Relaxed structures: Cmcm CrB(010) on Fm-3m TiN(100)

1 cell of CrB(010) on 1 of TiN(100), with [100] along [011]; the film is strained by +3.2% and +3.0% in the plane and −1.2% along its normal. The learned potential PET-MAD placed the film on the substrate, for up to three pairs of terminations. DFT then relaxed up to 6 Å on each side of the interface, with the rest of the substrate held and the rest of the film rigid, and the same atoms of each slab alone.

The strained slab of Cmcm CrB(010) alone (6 B and 6 Cr atoms), relaxed in r2SCAN+rVV10:
12
Lattice="2.9929 0 0 0 2.9929 0 0 0 23.04" pbc="T T F"
Cr 1.499 1.497 6.738
B 0.002 0.001 7.1
B 0.002 1.497 8.187
Cr 1.499 0 8.807
Cr 0.002 1.497 10.419
B 1.499 0 11.017
B 1.498 1.497 12.026
Cr 0.004 0.001 12.626
Cr 1.5 1.496 14.238
B 0.002 0.001 14.846
B 0.003 1.497 15.926
Cr 1.5 0.001 16.332
